Relaxed surfaces of Ti2AlN (P63/mmc)

Miller indices refer to the conventional cell with roughly a = 3.0 Å, c = 13.6 Å. A slab's termination, or an adsorbate's site, needn't be the most stable one. Unless it was free, the lattice is the bulk crystal's, which may come from another functional.

A (10-10) slab (6 Al, 6 N and 12 Ti atoms), relaxed in RPBE:
24
Lattice="3.0125 0 0 0 13.7367 0 0 0 23.3965" pbc="T T F"
Al 1.506 3.434 7.525
Ti 0 1.185 8.373
Ti 0 5.683 8.373
N 1.506 6.925 8.994
N 1.506 13.68 8.994
Al 0 3.434 10.042
Ti 0 7.968 9.958
Ti 0 12.637 9.958
Ti 1.506 1.182 10.831
Ti 1.506 5.686 10.831
Al 1.506 10.302 10.813
N 0 0 11.698
N 0 6.868 11.698
Al 1.506 3.434 12.583
Ti 1.506 8.05 12.565
Ti 1.506 12.555 12.565
Ti 0 1.1 13.438
Ti 0 5.769 13.438
Al 0 10.302 13.355
N 1.506 0.056 14.402
N 1.506 6.812 14.402
Ti 0 8.054 15.023
Ti 0 12.551 15.023
Al 1.506 10.302 15.871

A (10-10) slab with O added as an adsorbate (12 Al, 12 N, 1 O and 24 Ti atoms), relaxed in RPBE with the first 32 atoms held:
49
Lattice="6.0251 0 0 0 13.7367 0 0 0 23.3965" pbc="T T F"
Al 1.506 3.434 6.275
Al 4.519 3.434 6.275
Ti 0 1.185 7.123
Ti 3.013 1.185 7.123
Ti 0 5.683 7.123
Ti 3.013 5.683 7.123
N 1.506 6.925 7.744
N 4.519 6.925 7.744
N 1.506 13.68 7.744
N 4.519 13.68 7.744
Ti 0 7.968 8.708
Ti 3.013 7.968 8.708
Ti 0 12.637 8.708
Ti 3.013 12.637 8.708
Al 0 3.434 8.792
Al 3.013 3.434 8.792
Ti 1.506 1.182 9.581
Ti 4.519 1.182 9.581
Ti 1.506 5.686 9.581
Ti 4.519 5.686 9.581
Al 1.506 10.302 9.563
Al 4.519 10.302 9.563
N 0 0 10.448
N 3.013 0 10.448
N 0 6.868 10.448
N 3.013 6.868 10.448
Al 1.506 3.434 11.333
Al 4.519 3.434 11.333
Ti 1.506 8.05 11.315
Ti 4.519 8.05 11.315
Ti 1.506 12.555 11.315
Ti 4.519 12.555 11.315
Al 3.034 10.297 12.099
Al 6.004 10.297 12.099
Ti 0.001 1.108 12.185
Ti 3.012 1.108 12.185
Ti 0.015 5.772 12.182
Ti 2.997 5.772 12.182
N 4.519 0.071 13.145
N 4.519 6.789 13.082
N 1.506 0.069 13.152
N 1.506 6.831 13.158
Ti 3.064 8.058 13.831
Ti 5.973 8.058 13.831
Ti 0.004 12.562 13.757
Ti 3.008 12.562 13.757
Al 1.506 10.34 14.536
Al 4.519 10.459 14.726
O 4.519 8.688 15.113
